Relaxed structures from a DFT study of interstitial F in amorphous In-Zn oxide (In:Zn = 1:2)

They can include metastable forms and reference structures, such as a clean host or a free molecule. Learned potentials proposed many of the starting structures, and made any amorphous part.

A periodic cell (In24O84Zn48), relaxed in r2SCAN:
156
Lattice="12.459 0 0 0 12.459 0 0 0 12.459" pbc="T T T"
O 5.888 1.367 0.03
In 12.353 6.864 0.07
Zn 1.853 10.827 0.198
Zn 1.55 4.072 0.291
O 7.961 11.732 0.284
Zn 11.984 1.903 0.358
In 5.242 3.445 0.391
Zn 8.293 2.261 0.451
Zn 2.801 1.523 0.724
O 10.226 2.866 0.719
O 7.352 4.045 0.737
Zn 4.862 9.331 0.685
Zn 8.001 9.73 0.823
Zn 11.531 9.549 0.925
In 9.65 4.88 1.043
O 4.719 5.716 1.049
O 5.249 11.203 1.121
In 9.854 12.269 1.12
O 11.708 5.247 1.174
In 6.663 6.535 1.274
O 8.812 6.806 1.286
O 1.235 2.444 1.419
O 3.04 9.71 1.412
Zn 6.66 0.138 1.533
O 0.467 10.751 1.545
O 6.526 8.672 1.613
O 9.79 10.185 1.558
O 12.448 8.02 1.889
O 11.482 0.807 2.012
O 8.56 1.268 2.116
Zn 1.594 8.942 2.382
O 5.134 3.448 2.499
O 3.461 0.996 2.563
In 3.77 11.39 2.644
Zn 3.88 5.001 2.705
In 10.432 2.536 2.872
Zn 7.154 3.917 2.871
O 1.9 4.902 2.911
O 9.223 4.353 3.038
Zn 12.335 5.168 2.969
In 0.196 11.943 3.188
O 6.935 5.887 3.263
In 1.643 2.756 3.424
Zn 9.273 10.092 3.417
O 6.319 0.228 3.474
Zn 6.327 9.131 3.477
Zn 8.828 6.408 3.619
Zn 11.54 8.161 3.681
O 12.098 3.404 3.844
In 4.998 1.927 3.945
O 9.852 11.907 3.856
O 2.121 11.253 4.049
O 9.609 8.183 4.059
O 4.77 10.296 4.074
O 2.074 8.218 4.168
O 12.017 10.068 4.224
In 8.252 0.817 4.296
O 12.174 6.463 4.442
O 0.788 1.037 4.523
O 7.05 2.751 4.456
O 3.951 5.623 4.547
Zn 1.927 6.228 4.45
O 7.619 10.13 4.511
Zn 3.83 8.68 4.746
Zn 5.805 6.08 4.799
O 9.82 2.171 4.92
O 3.151 2.741 4.886
O 5.65 8.009 4.9
Zn 1.281 9.842 5.146
Zn 2.585 0.378 5.213
Zn 8.57 3.717 5.318
Zn 10.896 11.253 5.33
In 6.051 11.47 5.36
O 9.046 5.653 5.484
O 4.652 0.66 5.656
Zn 8.722 8.964 5.691
In 11.811 2.052 5.769
Zn 3.545 4.363 5.979
In 11.074 5.871 6.125
O 7.749 0.064 6.25
O 1.885 5.609 6.412
O 10.055 10.046 6.633
O 11.469 0.057 6.689
O 11.556 3.933 6.708
O 6.079 5.954 6.712
O 3.521 8.517 6.767
In 5.644 8.267 6.999
O 1.048 9.665 7.043
O 2.607 12.221 7.109
O 7.797 8.18 7.152
O 5.378 10.514 7.151
O 0.921 2.133 7.345
O 8.005 3.471 7.276
Zn 1.027 4.113 7.304
In 1.669 7.558 7.28
In 8.111 6.112 7.406
O 11.924 7.395 7.415
Zn 7.637 1.555 7.524
Zn 3.253 10.395 7.465
Zn 0.746 0.071 7.582
In 4.08 1.382 7.573
O 4.363 3.519 7.603
Zn 11.636 9.38 7.587
Zn 6.138 4.215 7.719
In 9.633 11.713 7.872
Zn 9.973 3.521 8.026
O 9.955 5.505 8.065
O 9.275 1.138 8.519
O 6.015 1.061 8.617
Zn 6.199 11.547 8.561
Zn 7.938 8.932 8.992
O 8.015 10.889 9.031
O 6.984 5.411 9.127
Zn 11.025 6.734 9.107
O 5.91 8.467 9.118
O 1.715 4.207 9.18
O 11.035 10.565 9.178
O 1.882 7.633 9.311
O 3.174 1.635 9.454
In 0.662 2.363 9.524
O 11.016 2.941 9.531
O 3.081 10.506 9.466
O 0.706 0.261 9.563
O 9.463 7.828 9.574
In 3.679 3.63 9.95
Zn 1.603 9.309 9.999
Zn 1.637 5.92 10.149
Zn 2.589 12.329 10.064
In 5.587 6.721 10.157
Zn 4.657 9.621 10.192
Zn 9.887 1.508 10.325
O 3.831 5.701 10.351
Zn 6.373 1.638 10.48
O 12.106 6.058 10.525
Zn 10.282 9.426 10.482
O 5.682 11.278 10.528
Zn 11.972 11.632 10.623
O 5.693 3.504 10.696
Zn 11.294 4.307 10.898
In 7.652 4.403 10.861
O 8.197 2.308 10.963
Zn 7.606 11.115 10.957
O 0.63 10.178 11.312
O 9.553 5.175 11.364
O 8.353 9.322 11.406
O 0.314 3.098 11.49
O 7.015 6.426 11.636
In 9.007 7.283 11.625
O 4.508 8.231 11.599
O 10.815 0.361 11.67
O 10.926 8.319 11.969
Zn 4.804 12.233 11.979
O 2.852 12.383 12.044
O 3.286 3.19 12.137
Zn 3.572 6.582 12.202
O 1.769 5.984 12.261

A periodic cell (FIn24O84Zn48, charge -1), relaxed in r2SCAN:
157
Lattice="12.459 0 0 0 12.459 0 0 0 12.459" pbc="T T T"
O 5.904 1.403 0.055
In 12.351 6.884 0.059
Zn 1.847 10.854 0.239
Zn 1.563 4.084 0.292
O 7.97 11.729 0.287
Zn 11.976 1.921 0.398
In 5.236 3.488 0.381
Zn 8.263 2.298 0.458
O 10.212 2.888 0.719
O 7.329 4.101 0.697
Zn 4.844 9.358 0.719
Zn 2.804 1.541 0.763
Zn 8.005 9.718 0.84
Zn 11.514 9.559 0.923
In 9.618 4.91 0.986
O 4.704 5.726 1.045
O 5.241 11.229 1.139
O 11.673 5.279 1.158
In 6.65 6.551 1.166
O 8.78 6.843 1.167
In 9.85 12.281 1.164
O 1.232 2.463 1.442
Zn 6.679 0.139 1.543
O 3.023 9.754 1.462
O 6.511 8.679 1.63
O 9.784 10.191 1.583
O 0.428 10.793 1.555
O 12.435 8.042 1.888
O 11.455 0.852 2.072
O 8.534 1.28 2.107
Zn 1.572 8.961 2.393
O 5.125 3.477 2.5
O 3.47 1.006 2.586
Zn 3.875 5.029 2.71
In 3.791 11.402 2.691
In 10.393 2.608 2.892
Zn 7.132 3.982 2.869
O 1.895 4.929 2.899
Zn 12.327 5.212 2.94
O 9.176 4.403 2.968
O 6.923 5.978 3.18
In 0.189 11.97 3.215
In 1.615 2.808 3.449
Zn 9.224 10.084 3.433
O 6.31 0.2 3.482
Zn 6.321 9.024 3.529
Zn 8.818 6.392 3.628
Zn 11.53 8.188 3.686
O 12.076 3.468 3.847
In 5.001 1.942 3.94
O 9.81 11.895 3.867
O 9.596 8.187 4.045
O 4.789 10.247 4.077
O 2.121 11.292 4.08
O 2.061 8.242 4.164
O 12.022 10.087 4.243
In 8.252 0.848 4.306
O 7.048 2.705 4.381
O 12.226 6.504 4.422
O 0.763 1.082 4.537
Zn 1.909 6.248 4.457
O 7.59 10.07 4.547
O 3.925 5.665 4.555
Zn 3.826 8.652 4.729
Zn 5.796 6.057 4.779
O 9.792 2.223 4.922
O 3.144 2.772 4.894
O 5.634 7.956 5.032
Zn 2.571 0.448 5.215
Zn 1.292 9.862 5.174
Zn 10.852 11.225 5.338
In 6.055 11.475 5.349
Zn 8.347 3.786 5.424
O 9.216 5.669 5.432
O 4.649 0.673 5.65
Zn 8.684 8.892 5.711
In 11.762 2.064 5.781
Zn 3.569 4.401 6.009
O 6.685 5.068 6.111
In 11.167 5.872 6.119
O 7.765 0.034 6.244
O 1.882 5.623 6.424
O 10.037 9.972 6.641
O 11.425 0.044 6.687
O 11.61 3.947 6.735
O 3.429 8.694 6.706
O 7.675 8.081 7.131
In 5.528 8.445 7.093
O 1.012 9.725 7.073
O 2.572 12.287 7.108
O 5.341 10.611 7.17
Zn 1.065 4.096 7.313
In 8.134 6.048 7.3
In 1.718 7.58 7.301
O 0.888 2.118 7.365
O 8.185 3.3 7.395
O 11.985 7.39 7.427
Zn 3.156 10.481 7.487
Zn 0.699 0.072 7.592
In 4.085 1.373 7.584
Zn 7.721 1.448 7.593
O 4.356 3.5 7.624
Zn 11.638 9.353 7.605
Zn 6.198 4.04 7.67
F 4.804 6.538 7.788
In 9.645 11.619 7.906
Zn 10.035 3.562 8.048
O 9.974 5.535 8.055
O 6.017 1.075 8.627
Zn 6.203 11.564 8.601
O 9.244 0.947 8.693
O 6.971 5.363 8.984
Zn 7.922 8.878 8.971
O 7.99 10.822 9.023
Zn 11.043 6.74 9.101
O 1.714 4.201 9.191
O 5.939 8.583 9.207
O 11.065 10.541 9.2
O 1.922 7.646 9.332
O 3.162 1.632 9.465
In 0.665 2.356 9.542
O 11.02 2.913 9.547
O 9.489 7.863 9.538
O 3.088 10.537 9.49
O 0.695 0.253 9.579
In 3.678 3.625 9.94
In 5.497 6.676 9.904
Zn 1.639 9.312 10.044
Zn 2.578 12.342 10.097
Zn 1.663 5.923 10.165
Zn 4.667 9.672 10.273
Zn 9.894 1.504 10.398
O 3.803 5.672 10.433
Zn 6.387 1.637 10.496
O 12.121 6.055 10.516
Zn 10.272 9.444 10.509
O 5.69 11.347 10.563
O 5.685 3.502 10.671
Zn 11.977 11.627 10.657
In 7.624 4.428 10.781
Zn 11.299 4.308 10.896
O 8.195 2.342 10.97
Zn 7.615 11.104 10.957
O 9.536 5.177 11.299
O 0.648 10.179 11.345
O 8.377 9.333 11.425
O 0.312 3.103 11.509
O 6.939 6.442 11.483
In 8.966 7.28 11.543
O 4.429 8.295 11.639
O 10.848 0.36 11.731
O 10.922 8.32 11.964
Zn 4.798 12.282 12.018
O 3.285 3.181 12.147
O 2.844 12.406 12.073
Zn 3.579 6.624 12.201
O 1.765 6.003 12.288

A periodic cell (FIn24O84Zn48, charge -1), relaxed in HSE06:
157
Lattice="12.459 0 0 0 12.459 0 0 0 12.459" pbc="T T T"
O 5.896 1.399 0.041
In 12.352 6.878 0.065
Zn 1.847 10.852 0.246
Zn 1.569 4.066 0.267
O 7.974 11.722 0.29
Zn 11.969 1.918 0.408
In 5.237 3.478 0.375
Zn 8.267 2.311 0.456
O 10.211 2.902 0.728
O 7.315 4.096 0.696
Zn 4.835 9.347 0.735
Zn 2.816 1.533 0.769
Zn 8.01 9.711 0.847
Zn 11.51 9.549 0.949
In 9.611 4.917 0.997
O 4.706 5.724 1.04
O 5.241 11.219 1.146
O 11.65 5.303 1.165
In 6.64 6.553 1.164
O 8.758 6.836 1.156
In 9.845 12.282 1.159
O 1.241 2.455 1.442
Zn 6.677 0.135 1.534
O 3.02 9.763 1.482
O 6.506 8.67 1.639
O 9.784 10.206 1.592
O 0.427 10.797 1.564
O 12.444 8.04 1.893
O 11.441 0.844 2.074
O 8.54 1.277 2.094
Zn 1.569 8.973 2.411
O 5.111 3.461 2.484
O 3.494 0.983 2.579
Zn 3.871 5.016 2.703
In 3.794 11.395 2.695
In 10.382 2.604 2.887
Zn 7.122 3.988 2.858
O 1.888 4.926 2.912
Zn 12.324 5.218 2.943
O 9.172 4.401 2.962
O 6.916 5.981 3.173
In 0.19 11.976 3.21
In 1.586 2.816 3.442
Zn 9.231 10.095 3.445
O 6.318 0.204 3.477
Zn 6.314 9.031 3.54
Zn 8.806 6.393 3.637
Zn 11.531 8.192 3.697
O 12.061 3.465 3.827
In 5.005 1.929 3.92
O 9.797 11.904 3.88
O 9.597 8.194 4.053
O 4.788 10.261 4.087
O 2.12 11.315 4.078
O 2.062 8.249 4.18
O 12.014 10.114 4.246
In 8.246 0.855 4.295
O 7.043 2.706 4.359
O 12.218 6.504 4.431
O 0.735 1.089 4.529
O 3.931 5.641 4.548
Zn 1.916 6.249 4.464
O 7.585 10.071 4.549
Zn 5.793 6.064 4.782
Zn 3.822 8.677 4.757
O 9.795 2.219 4.907
O 3.123 2.743 4.864
O 5.624 7.961 5.043
Zn 2.574 0.486 5.201
Zn 1.283 9.884 5.17
In 6.058 11.487 5.344
Zn 8.341 3.781 5.416
O 9.219 5.67 5.432
Zn 10.841 11.255 5.352
O 4.666 0.689 5.645
Zn 8.681 8.913 5.721
In 11.751 2.068 5.776
Zn 3.568 4.374 5.989
O 6.696 5.071 6.106
In 11.159 5.878 6.114
O 7.746 0.049 6.211
O 1.889 5.633 6.432
O 11.43 0.058 6.703
O 11.605 3.956 6.715
O 3.436 8.7 6.73
O 10.043 9.987 6.654
O 7.676 8.069 7.13
In 5.533 8.454 7.094
O 1.017 9.706 7.065
O 2.586 12.308 7.094
O 5.362 10.611 7.165
Zn 1.053 4.114 7.32
In 8.13 6.044 7.289
In 1.722 7.586 7.303
O 0.857 2.139 7.373
O 8.189 3.287 7.381
O 11.985 7.378 7.421
Zn 3.169 10.499 7.49
Zn 0.719 0.111 7.592
In 4.128 1.364 7.581
Zn 7.75 1.428 7.582
O 4.367 3.484 7.601
Zn 11.646 9.34 7.592
Zn 6.207 4.037 7.66
F 4.824 6.538 7.775
Zn 10.031 3.582 8.037
O 9.964 5.546 8.037
In 9.691 11.598 7.956
O 6.045 1.066 8.62
Zn 6.236 11.557 8.6
O 9.25 0.916 8.705
O 6.985 5.353 8.983
Zn 7.924 8.86 8.97
O 8.014 10.801 9.028
Zn 11.041 6.731 9.098
O 1.712 4.182 9.203
O 5.937 8.559 9.204
O 11.088 10.521 9.221
O 1.88 7.643 9.327
O 3.235 1.621 9.457
In 0.619 2.376 9.538
O 10.998 2.93 9.55
O 3.096 10.547 9.487
O 0.705 0.289 9.585
O 9.489 7.851 9.557
In 3.675 3.614 9.941
In 5.508 6.652 9.886
Zn 1.658 9.324 10.036
Zn 2.586 12.363 10.101
Zn 1.648 5.919 10.164
Zn 4.673 9.661 10.267
Zn 9.882 1.514 10.402
O 3.81 5.665 10.409
Zn 6.382 1.654 10.488
O 12.106 6.047 10.527
Zn 10.283 9.418 10.522
O 5.699 11.332 10.558
O 5.679 3.515 10.675
Zn 12.001 11.638 10.657
In 7.612 4.434 10.794
Zn 11.279 4.31 10.919
O 8.188 2.361 10.967
Zn 7.608 11.072 10.966
O 9.514 5.176 11.318
O 0.66 10.186 11.341
O 8.385 9.316 11.439
O 0.298 3.095 11.508
O 6.929 6.441 11.48
In 8.96 7.272 11.549
O 4.4 8.309 11.646
O 10.84 0.355 11.731
O 10.928 8.305 11.983
Zn 4.808 12.261 12.021
O 3.293 3.177 12.142
O 2.852 12.401 12.074
Zn 3.585 6.609 12.18
O 1.758 5.998 12.279

A periodic cell (In24O84Zn48), relaxed in HSE06:
156
Lattice="12.459 0 0 0 12.459 0 0 0 12.459" pbc="T T T"
O 5.881 1.362 0.018
In 12.352 6.856 0.078
Zn 1.852 10.825 0.201
Zn 1.555 4.051 0.264
O 7.968 11.726 0.285
Zn 11.976 1.899 0.369
In 5.244 3.433 0.386
Zn 8.295 2.276 0.451
Zn 2.814 1.512 0.733
O 10.226 2.879 0.729
O 7.336 4.044 0.735
Zn 4.857 9.313 0.691
Zn 8.007 9.725 0.833
O 4.72 5.718 1.049
Zn 11.527 9.538 0.95
In 9.64 4.885 1.054
O 5.251 11.188 1.123
In 9.85 12.271 1.117
O 11.682 5.269 1.184
In 6.655 6.536 1.268
O 8.792 6.799 1.276
O 1.243 2.434 1.419
O 3.041 9.713 1.422
Zn 6.657 0.13 1.523
O 6.522 8.662 1.622
O 9.793 10.202 1.567
O 0.47 10.754 1.553
O 12.457 8.018 1.893
O 11.469 0.8 2.02
O 8.567 1.266 2.105
Zn 1.591 8.956 2.395
O 5.121 3.431 2.483
O 3.486 0.968 2.554
In 3.777 11.377 2.643
Zn 3.874 4.986 2.699
In 10.419 2.531 2.868
Zn 7.14 3.927 2.864
O 1.89 4.9 2.925
O 9.215 4.349 3.031
Zn 12.328 5.172 2.974
In 0.202 11.948 3.183
O 6.925 5.896 3.255
In 1.611 2.765 3.418
Zn 9.277 10.104 3.428
O 6.326 0.232 3.465
Zn 6.319 9.134 3.487
Zn 8.815 6.413 3.626
Zn 11.54 8.167 3.69
O 12.08 3.4 3.829
In 4.999 1.913 3.923
O 9.834 11.917 3.871
O 2.123 11.271 4.045
O 9.609 8.191 4.066
O 4.77 10.308 4.082
O 2.074 8.227 4.179
O 12.01 10.097 4.226
In 8.245 0.825 4.286
O 7.044 2.753 4.439
O 12.162 6.466 4.449
O 0.763 1.045 4.515
O 3.953 5.601 4.54
Zn 1.935 6.231 4.456
O 7.613 10.13 4.511
O 3.132 2.715 4.85
Zn 5.792 6.092 4.797
Zn 3.825 8.704 4.768
O 9.82 2.169 4.908
O 5.637 8.014 4.912
Zn 1.273 9.861 5.143
Zn 2.589 0.415 5.197
Zn 8.566 3.711 5.308
Zn 10.884 11.283 5.341
In 6.054 11.482 5.354
O 9.05 5.652 5.483
O 4.669 0.676 5.648
Zn 8.72 8.986 5.699
In 11.797 2.057 5.766
Zn 3.544 4.334 5.958
In 11.067 5.881 6.121
O 7.73 0.077 6.217
O 1.892 5.617 6.419
O 10.066 10.056 6.645
O 11.475 0.07 6.702
O 11.547 3.946 6.692
O 6.094 5.951 6.708
O 3.53 8.525 6.783
In 5.649 8.279 6.997
O 1.056 9.647 7.035
O 7.796 8.17 7.148
O 5.396 10.52 7.145
O 2.621 12.245 7.094
O 8.022 3.459 7.272
Zn 1.016 4.131 7.309
In 1.682 7.562 7.283
O 0.885 2.157 7.351
In 8.103 6.11 7.392
O 11.932 7.383 7.412
Zn 7.673 1.535 7.517
Zn 3.271 10.417 7.469
Zn 0.766 0.111 7.579
In 4.13 1.373 7.571
O 4.377 3.503 7.575
Zn 11.647 9.365 7.575
Zn 6.144 4.216 7.713
In 9.681 11.681 7.923
Zn 9.971 3.56 8.019
O 9.945 5.532 8.046
O 9.274 1.081 8.547
O 6.045 1.054 8.611
Zn 6.24 11.543 8.559
Zn 7.942 8.907 8.988
O 8.038 10.859 9.037
O 6.99 5.407 9.126
Zn 11.026 6.733 9.105
O 5.907 8.44 9.108
O 1.712 4.188 9.192
O 11.059 10.543 9.199
O 1.853 7.629 9.308
O 3.246 1.626 9.443
In 0.612 2.385 9.517
O 10.988 2.959 9.53
O 3.091 10.515 9.463
O 0.716 0.299 9.567
O 9.466 7.822 9.595
In 3.673 3.618 9.955
Zn 1.623 9.321 9.989
Zn 2.596 12.351 10.065
Zn 1.622 5.916 10.15
In 5.587 6.706 10.151
Zn 4.667 9.612 10.182
Zn 9.872 1.518 10.335
O 3.838 5.688 10.337
Zn 6.37 1.655 10.473
O 12.092 6.051 10.536
Zn 10.291 9.405 10.501
O 5.692 11.265 10.522
Zn 11.996 11.645 10.622
O 5.685 3.516 10.701
Zn 11.273 4.309 10.921
In 7.639 4.412 10.87
O 8.19 2.332 10.963
Zn 7.601 11.08 10.965
O 0.642 10.184 11.306
O 9.531 5.175 11.383
O 8.364 9.304 11.426
O 0.295 3.09 11.487
O 7.006 6.427 11.632
In 9.004 7.275 11.632
O 4.502 8.227 11.591
O 10.812 0.357 11.674
O 10.93 8.302 11.989
Zn 4.813 12.213 11.982
O 2.861 12.377 12.043
O 3.294 3.184 12.136
Zn 3.574 6.563 12.188
O 1.76 5.979 12.257
